Relaxed crystal structures

NH4F (P-43m), relaxed in r2SCAN+rVV10:
{"group": "P-43m", "cell": {"a": 3.241}, "sites": [["N", "1a", 0, 0, 0], ["H", "4e", 0.1847, 0.1847, 0.1847], ["F", "1b", 0.5, 0.5, 0.5]]}

ClOF3 (Cm), relaxed in r2SCAN+rVV10:
{"group": "Im", "cell": {"a": 4.496, "b": 6.533, "c": 4.738, "beta": 98.97}, "sites": [["Cl", "2a", 0, 0, 0], ["O", "2a", 0.3118, 0, 0.9934], ["F", "2a", 0.9355, 0, 0.3298], ["F", "4b", 0.961, 0.2664, 0.0149]]}

ClO2F (Cm), relaxed in r2SCAN+rVV10:
{"group": "Cm", "cell": {"a": 5.285, "b": 8.219, "c": 3.661, "beta": 127.04}, "sites": [["Cl", "2a", 0.099, 0, 0.187], ["O", "4b", 0.1181, 0.1462, -0.0059], ["F", "2a", 0.6935, 0, -0.0415]]}

NaHF2 (R-3m), relaxed in r2SCAN+rVV10:
{"group": "R-3m", "cell": {"a": 3.395, "c": 13.709}, "sites": [["Na", "3a", 0, 0, 0], ["H", "3b", 0, 0, 0.5], ["F", "6c", 0, 0, 0.4172]]}
